Relaxed structures: I41/amd TiO2(101) on P-3m1 SnS2(0001)

3 cells of TiO2(101) on 5 of SnS2(0001), with [010] along [11-20]; the film is strained by +3.3% and −3.2% in the plane and +0.3% along its normal. The learned potential PET-MAD placed the film on the substrate, for up to three pairs of terminations. DFT then relaxed up to 6 Å on each side of the interface, with the rest of the substrate held and the rest of the film rigid, and the same atoms of each slab alone.

The interface (72 O, 40 S, 20 Sn and 36 Ti atoms), relaxed in r2SCAN+rVV10:
168
Lattice="3.6639 0 0 -1.832 15.8654 0 0 0 57.6" pbc="T T F"
S 1.834 1.06 7.201
S 0.002 4.234 7.201
S 1.834 7.406 7.201
S 0.002 10.58 7.201
S 1.834 13.753 7.201
Sn 0.002 0.003 8.665
Sn 1.834 3.176 8.665
Sn 0.002 6.349 8.665
Sn 1.834 9.523 8.665
Sn 0.002 12.696 8.665
S 0 2.118 10.128
S 1.832 5.292 10.128
S 0 8.465 10.128
S 1.832 11.638 10.128
S 0 14.811 10.128
S 1.832 1.058 13.126
S 0 4.231 13.126
S 1.832 7.404 13.126
S 0 10.577 13.126
S 1.832 13.75 13.126
Sn 0 0 14.589
Sn 1.832 3.173 14.589
Sn 0 6.346 14.589
Sn 1.832 9.519 14.589
Sn 0 12.692 14.589
S 0 2.115 16.053
S 1.832 5.288 16.053
S 0 8.461 16.053
S 1.832 11.635 16.053
S 0 14.808 16.053
S 1.832 1.058 19.054
S 0 4.231 19.054
S 1.832 7.404 19.054
S 0 10.577 19.054
S 1.832 13.75 19.054
Sn 0 0 20.517
Sn 1.832 3.173 20.517
Sn 0 6.346 20.517
Sn 1.832 9.519 20.517
Sn 0 12.692 20.517
S 0 2.115 21.981
S 1.832 5.288 21.981
S 0 8.461 21.981
S 1.832 11.635 21.981
S 0 14.808 21.981
S -0.008 4.213 24.864
S 1.819 7.503 24.93
S 1.819 1.028 24.971
S -0.016 10.591 25.115
S 1.815 13.721 25.057
Sn -0.011 6.346 26.301
Sn 1.823 3.184 26.354
Sn 3.647 0.002 26.469
Sn 1.816 9.525 26.562
Sn -0.018 12.713 26.561
S 1.824 5.314 27.757
S -0.008 2.164 27.859
S -0.016 8.361 27.932
S 1.812 11.656 28.043
S -0.021 14.855 27.956
O 1.759 15.184 30.549
O 1.748 4.589 30.589
O -0.078 9.935 30.554
O 1.754 7.694 31.113
O -0.076 12.976 31.114
O -0.08 2.399 31.196
Ti -0.078 8.288 31.337
Ti 1.751 2.974 31.412
Ti 1.756 13.556 31.359
Ti 3.586 0.495 31.99
O 1.753 0.955 31.96
Ti 1.752 5.803 31.998
O -0.079 6.278 31.96
Ti -0.077 11.099 31.99
O 1.755 11.569 31.985
O 1.753 3.92 32.925
O -0.078 9.202 32.882
O 1.753 14.485 32.892
O -0.079 0.842 34.015
O 1.753 6.136 34.018
O -0.078 11.421 34.018
Ti 1.753 4.381 34.821
Ti -0.079 9.672 34.8
Ti 1.753 14.96 34.806
O -0.079 3.911 34.995
O 1.753 9.197 34.965
O -0.079 14.487 34.971
O 1.753 2.401 35.453
O -0.079 7.697 35.461
O 1.753 12.984 35.458
Ti -0.08 1.979 35.635
Ti 1.752 7.267 35.635
Ti -0.08 12.556 35.635
O 3.585 0.159 36.371
O 1.753 5.447 36.371
O -0.079 10.736 36.371
O -0.077 2.322 37.548
O 1.755 7.61 37.548
O -0.077 12.899 37.548
Ti 3.587 0.502 38.282
Ti 1.755 5.791 38.282
Ti -0.077 11.079 38.282
O 1.753 0.06 38.465
O -0.079 5.348 38.465
O 1.753 10.637 38.465
O 1.753 3.864 38.979
O -0.079 9.152 38.979
O 1.753 14.441 38.979
Ti -0.08 3.423 39.161
Ti 1.752 8.712 39.161
Ti -0.08 14 39.161
O -0.079 1.604 39.897
O 1.753 6.892 39.897
O -0.079 12.181 39.897
O -0.077 3.767 41.074
O 1.755 9.055 41.074
O -0.077 14.344 41.074
Ti -0.077 1.947 41.809
Ti 1.755 7.236 41.809
Ti -0.077 12.524 41.809
O 1.753 1.505 41.992
O -0.079 6.793 41.992
O 1.753 12.082 41.992
O 3.585 0.02 42.506
O 1.753 5.309 42.506
O -0.079 10.597 42.506
Ti -0.08 4.868 42.688
Ti 1.752 10.157 42.688
Ti -0.08 15.445 42.688
O -0.079 3.049 43.424
O 1.753 8.337 43.424
O -0.079 13.625 43.424
O -0.077 5.212 44.6
O 1.755 10.5 44.6
O -0.077 15.789 44.6
Ti -0.077 3.392 45.335
Ti 1.755 8.681 45.335
Ti -0.077 13.969 45.335
O 1.753 2.949 45.518
O -0.079 8.238 45.518
O 1.753 13.526 45.518
O -0.079 1.453 45.987
O 1.753 6.742 45.987
O -0.079 12.03 45.987
Ti 1.754 0.987 46.156
Ti -0.078 6.276 46.156
Ti 1.754 11.564 46.156
O -0.081 4.527 46.951
O 1.751 9.816 46.951
O -0.081 15.104 46.951
O 1.755 1.461 48.065
O -0.077 6.75 48.065
O 1.755 12.038 48.065
O 1.753 4.407 48.993
Ti -0.079 4.891 48.996
O -0.079 9.696 48.993
Ti 1.753 10.18 48.996
O 1.753 14.984 48.993
Ti -0.079 15.468 48.996
Ti 1.753 2.413 49.577
Ti -0.079 7.702 49.577
Ti 1.753 12.991 49.577
O -0.08 2.987 49.847
O 1.752 8.275 49.847
O -0.08 13.563 49.847
O 1.751 0.787 50.412
O -0.081 6.075 50.412
O 1.751 11.364 50.412

The strained slab of I41/amd TiO2(101) alone (72 O and 36 Ti atoms), relaxed in r2SCAN+rVV10:
108
Lattice="3.6639 0 0 -1.832 15.8654 0 0 0 33.6" pbc="T T F"
O 1.752 4.573 6.87
O -0.079 9.861 6.87
O 1.752 15.149 6.87
O -0.08 2.372 7.455
O 1.753 7.66 7.455
O -0.08 12.948 7.455
Ti 1.752 2.957 7.696
Ti -0.079 8.246 7.696
Ti 1.752 13.534 7.696
Ti 3.584 0.477 8.293
O 1.752 0.945 8.277
Ti 1.752 5.766 8.293
O -0.08 6.234 8.277
Ti -0.079 11.054 8.293
O 1.753 11.522 8.277
O 1.753 3.899 9.217
O -0.079 9.187 9.217
O 1.753 14.476 9.217
O -0.079 0.837 10.328
O 1.753 6.126 10.329
O -0.079 11.414 10.329
Ti 1.753 4.384 11.124
Ti -0.079 9.673 11.124
Ti 1.753 14.961 11.124
O -0.079 3.908 11.294
O 1.753 9.197 11.294
O -0.079 14.485 11.294
O 1.753 2.401 11.773
O -0.079 7.689 11.773
O 1.753 12.978 11.773
Ti -0.079 1.978 11.949
Ti 1.753 7.267 11.949
Ti -0.079 12.555 11.949
O 3.585 0.158 12.685
O 1.753 5.447 12.685
O -0.079 10.735 12.685
O -0.076 2.321 13.861
O 1.755 7.61 13.861
O -0.076 12.898 13.861
Ti 3.587 0.502 14.596
Ti 1.755 5.79 14.596
Ti -0.077 11.079 14.596
O 1.753 0.059 14.779
O -0.079 5.348 14.779
O 1.753 10.636 14.779
O 1.754 3.863 15.293
O -0.078 9.152 15.293
O 1.754 14.44 15.293
Ti -0.079 3.423 15.475
Ti 1.753 8.711 15.475
Ti -0.079 14 15.475
O -0.079 1.603 16.211
O 1.753 6.892 16.211
O -0.079 12.18 16.211
O -0.076 3.766 17.388
O 1.756 9.055 17.388
O -0.076 14.343 17.388
Ti -0.077 1.947 18.122
Ti 1.755 7.235 18.122
Ti -0.077 12.524 18.122
O 1.753 1.504 18.305
O -0.079 6.793 18.305
O 1.753 12.081 18.305
O 3.586 0.02 18.819
O 1.754 5.308 18.819
O -0.078 10.597 18.819
Ti -0.079 4.868 19.001
Ti 1.753 10.156 19.001
Ti -0.079 15.445 19.001
O -0.079 3.048 19.737
O 1.753 8.337 19.737
O -0.079 13.625 19.737
O -0.076 5.211 20.914
O 1.755 10.5 20.914
O -0.076 15.788 20.914
Ti -0.077 3.392 21.649
Ti 1.755 8.68 21.649
Ti -0.077 13.969 21.649
O 1.753 2.949 21.832
O -0.079 8.237 21.832
O 1.753 13.526 21.832
O -0.078 1.453 22.301
O 1.754 6.741 22.301
O -0.078 12.03 22.301
Ti 1.754 0.986 22.47
Ti -0.078 6.275 22.47
Ti 1.754 11.563 22.47
O -0.08 4.527 23.265
O 1.752 9.815 23.265
O -0.08 15.103 23.265
O 1.755 1.461 24.379
O -0.077 6.749 24.379
O 1.755 12.038 24.379
O 1.753 4.407 25.307
Ti -0.079 4.891 25.31
O -0.079 9.695 25.307
Ti 1.753 10.179 25.31
O 1.753 14.984 25.307
Ti -0.079 15.468 25.31
Ti 1.754 2.413 25.891
Ti -0.078 7.701 25.891
Ti 1.754 12.99 25.891
O -0.079 2.986 26.161
O 1.753 8.275 26.161
O -0.079 13.563 26.161
O 1.752 0.786 26.726
O -0.08 6.075 26.726
O 1.752 11.363 26.726
